Relaxed crystal structures

SrCr2As2 (I4/mmm), relaxed in PBE:
{"group": "I4/mmm", "cell": {"a": 4.011, "c": 12.614}, "sites": [["Sr", "2a", 0, 0, 0], ["Cr", "4d", 0, 0.5, 0.25], ["As", "4e", 0, 0, 0.3664]]}

Cr2CoNiAs4 (Pmna), relaxed in PBE:
{"group": "Pmna", "cell": {"a": 7.152, "b": 6.407, "c": 5.243}, "sites": [["Cr", "4e", 0.241, 0, 0], ["Co", "2d", 0, 0.5, 0], ["Ni", "2c", 0.5, 0.5, 0], ["As", "4g", 0.25, 0.3403, 0.25], ["As", "4h", 0, 0.8175, 0.2617]]}

Cr3NiAs4 (Pmma), relaxed in PBE:
{"group": "Pmma", "cell": {"a": 5.218, "b": 7.462, "c": 6.456}, "sites": [["Cr", "4g", 0, 0.2478, 0], ["Cr", "2d", 0, 0.5, 0.5], ["Ni", "2c", 0, 0, 0.5], ["As", "4k", 0.25, 0.2447, 0.3373], ["As", "2e", 0.25, 0, 0.8257], ["As", "2f", 0.25, 0.5, 0.8337]]}
